Relaxed surfaces of SrIr2 (Fd-3m)

Miller indices refer to the conventional cell with roughly a = 7.8 Å. A slab's termination, or an adsorbate's site, needn't be the most stable one. Unless it was free, the lattice is the bulk crystal's, which may come from another functional.

A (111) slab with IrSr beyond the crystal's formula (Ir11Sr6, net moment 1.1 μB), relaxed in r2SCAN:
17
Lattice="5.4449 0 0 -2.7225 4.7155 0 0 0 27.6259" pbc="T T F"
Sr 1.361 2.358 7.721
Ir 2.751 0.016 9.404
Ir 5.417 0.016 9.404
Ir 4.084 2.325 9.404
Sr 1.361 2.358 11.069
Ir -1.361 3.93 11.56
Sr 4.084 0.786 12.174
Ir 1.361 0.786 13.813
Ir 0 3.144 13.813
Ir 2.722 3.144 13.813
Sr 4.084 0.786 15.452
Ir 1.361 2.358 16.066
Sr -1.361 3.93 16.557
Ir -0.028 1.556 18.222
Ir 2.751 1.556 18.222
Ir 1.361 3.962 18.222
Sr -1.361 3.93 19.905

A (111) slab with IrSr2 beyond the crystal's formula (Ir9Sr6, net moment 1.4 μB), relaxed in r2SCAN:
15
Lattice="5.4449 0 0 -2.7225 4.7155 0 0 0 25.403" pbc="T T F"
Sr -1.361 3.93 7.457
Ir 4.084 0.786 8.382
Sr 1.361 2.358 8.831
Ir -1.361 2.393 10.438
Ir -2.692 4.698 10.438
Ir -0.031 4.698 10.438
Sr 1.361 2.358 12.176
Ir -1.361 3.93 12.701
Sr 4.084 0.786 13.227
Ir 1.361 0.751 14.965
Ir -0.031 3.161 14.965
Ir 2.753 3.161 14.965
Sr 4.084 0.786 16.572
Ir 1.361 2.358 17.021
Sr -1.361 3.93 17.946

A (111) slab with Sr4 beyond the crystal's formula (Ir16Sr12, net moment 0.3 μB), relaxed in r2SCAN:
28
Lattice="5.4449 0 0 0 9.4309 0 0 0 25.403" pbc="T T F"
Sr 1.361 4.192 7.411
Sr 4.084 8.445 7.58
Ir 4.084 5.49 8.354
Sr 4.084 2.344 8.888
Sr 1.361 7.168 8.978
Ir 0.07 4.748 10.395
Ir 2.652 4.748 10.395
Ir 0.031 0.035 10.524
Ir 2.692 0.035 10.524
Ir 1.361 2.331 10.527
Ir 4.084 7.086 10.465
Sr 4.084 2.399 12.115
Sr 1.361 7.064 12.234
Ir 1.361 3.835 12.734
Ir 4.084 8.74 12.669
Sr 4.084 5.51 13.169
Sr 1.361 0.745 13.288
Ir 4.084 0.813 14.876
Ir 2.753 3.109 14.879
Ir 5.414 3.109 14.879
Ir 1.361 5.489 14.938
Ir 2.792 7.827 15.008
Ir 5.375 7.827 15.008
Sr 4.084 5.406 16.425
Sr 1.361 0.8 16.515
Ir 1.361 7.085 17.049
Sr 1.361 4.13 17.823
Sr 4.084 8.383 17.992

A (111) slab with Sr6 beyond the crystal's formula (Ir20Sr16, net moment 0.2 μB), relaxed in r2SCAN:
36
Lattice="5.4449 0 0 0 9.4309 0 0 0 29.8488" pbc="T T F"
Sr 3.262 8.332 7.574
Sr 0.985 5.64 8.34
Sr 3.929 2.83 8.598
Sr 0.298 9.351 9.572
Ir 1.592 2.494 10.424
Ir 3.914 7.043 10.437
Ir 2.952 0.265 10.466
Ir 2.745 4.781 10.6
Ir 5.323 4.701 10.68
Sr 1.274 7.082 12.067
Sr 4.175 2.374 12.222
Ir 3.967 8.584 12.607
Ir 1.403 3.97 12.748
Sr 1.364 0.822 13.242
Sr 4.075 5.503 13.348
Ir 2.679 7.885 14.811
Ir 4.084 0.786 14.924
Ir 1.361 5.501 14.924
Ir 0.019 7.918 14.887
Ir 0.044 3.117 15.037
Ir 2.703 3.084 14.962
Sr 4.092 5.499 16.501
Sr 1.358 0.75 16.607
Ir 1.319 7.033 17.101
Ir 4.201 2.418 17.242
Sr 3.992 8.629 17.627
Sr 1.448 3.92 17.782
Ir 5.423 6.222 19.249
Ir 2.844 6.302 19.169
Ir 5.216 1.307 19.383
Ir 4.253 3.96 19.412
Ir 1.13 8.508 19.425
Sr 2.425 1.652 20.277
Sr 4.239 8.172 21.251
Sr 1.737 5.363 21.509
Sr 4.905 2.671 22.275

A (111) slab with IrSr3 beyond the crystal's formula (Ir11Sr8, net moment 2.8 μB), relaxed in r2SCAN:
19
Lattice="5.4449 0 0 -2.7225 4.7155 0 0 0 29.8488" pbc="T T F"
Sr -1.361 3.93 7.777
Sr 1.361 2.358 9.047
Ir 2.759 0.021 10.497
Ir 5.409 0.021 10.497
Ir 4.084 2.316 10.497
Sr 1.361 2.358 12.223
Ir -1.361 3.93 12.636
Sr 4.084 0.786 13.293
Ir 1.361 0.786 14.924
Ir 0 3.144 14.924
Ir 2.722 3.144 14.924
Sr 4.084 0.786 16.555
Ir 1.361 2.358 17.213
Sr -1.361 3.93 17.626
Ir -0.036 1.551 19.352
Ir 2.759 1.551 19.352
Ir 1.361 3.971 19.352
Sr -1.361 3.93 20.802
Sr 1.361 2.358 22.072
